Relaxed surfaces of Cu2Mo4O13 (P-1)

Miller indices refer to the conventional cell with roughly a = 9.0 Å, b = 4.0 Å, c = 8.3 Å, alpha = 90.0°, beta = 77.0°, gamma = 75.5°. A slab's termination, or an adsorbate's site, needn't be the most stable one. Unless it was free, the lattice is the bulk crystal's, which may come from another functional.

A (010) slab (4 Cu, 8 Mo and 26 O atoms), relaxed in r2SCAN with the first 14 atoms held:
38
Lattice="8.2318 0 0 1.7946 8.5968 0 0 0 23.1293" pbc="T T F"
Mo 2.796 0.131 9.087
Mo 7.833 0.348 9.103
O 1.21 1.292 9.092
O 6.658 1.661 9.138
O 3.774 1.592 9.239
O 2.01 5.504 9.887
O 7.115 5.739 9.913
O 4.523 8.173 10.716
O 9.628 8.408 10.743
O 6.069 3.724 11.39
O 3.185 3.655 11.492
O 8.634 4.024 11.537
Mo 2.011 4.968 11.526
Mo 7.047 5.185 11.542
O 2.232 6.563 5.892
O 7.024 6.78 5.932
Mo 2.118 6.121 7.502
Mo 7.082 6.303 7.528
O 3.224 4.751 7.648
O 6.107 4.832 7.563
O 8.696 5.239 7.562
O 8.757 7.628 8.081
O 5.797 7.617 8.227
O 3.009 7.653 8.325
Cu 6.195 3.259 8.429
Cu 3.65 3.239 8.512
Cu 6.192 2.074 12.111
Cu 3.645 2.057 12.202
O 8.628 6.26 12.303
O 5.842 6.296 12.403
O 2.882 6.283 12.548
O 6.616 0.563 12.979
O 1.145 0.076 13.067
O 3.733 0.484 13.068
Mo 4.554 7.608 13.102
Mo 9.518 7.791 13.128
O 4.61 7.13 14.698
O 9.401 7.349 14.737

A (010) slab (4 Cu, 8 Mo and 26 O atoms), relaxed in r2SCAN with the first 12 atoms held:
38
Lattice="8.2318 0 0 1.7946 8.5968 0 0 0 23.1293" pbc="T T F"
O 2.232 6.563 5.892
O 7.024 6.78 5.932
Mo 2.118 6.121 7.502
Mo 7.082 6.303 7.528
O 3.224 4.751 7.648
O 6.107 4.832 7.563
O 8.696 5.239 7.562
O 8.757 7.628 8.081
O 5.797 7.617 8.227
O 3.009 7.653 8.325
Cu 6.195 3.259 8.429
Cu 3.65 3.239 8.512
O 1.203 1.298 8.988
O 6.734 1.668 9.037
Mo 2.782 0.084 9.114
Mo 7.846 0.308 9.131
O 3.722 1.587 9.214
O 2.107 5.629 9.894
O 7.183 6.025 9.922
O 4.5 8.096 10.715
O 9.579 8.372 10.756
O 6.364 3.871 11.398
O 3.374 3.687 11.503
Mo 2.202 5.005 11.488
Mo 7.066 5.501 11.543
O 8.801 4.37 11.875
Cu 3.835 2.07 12.171
Cu 6.405 2.321 12.255
O 5.583 6.286 12.285
O 8.223 6.73 12.462
O 2.738 6.354 12.593
O 1.162 0.167 13.017
O 3.856 0.481 13.016
Mo 4.527 7.722 13.085
O 6.743 0.857 13.193
Mo 9.461 7.954 13.206
O 4.592 7.214 14.676
O 9.465 7.493 14.812
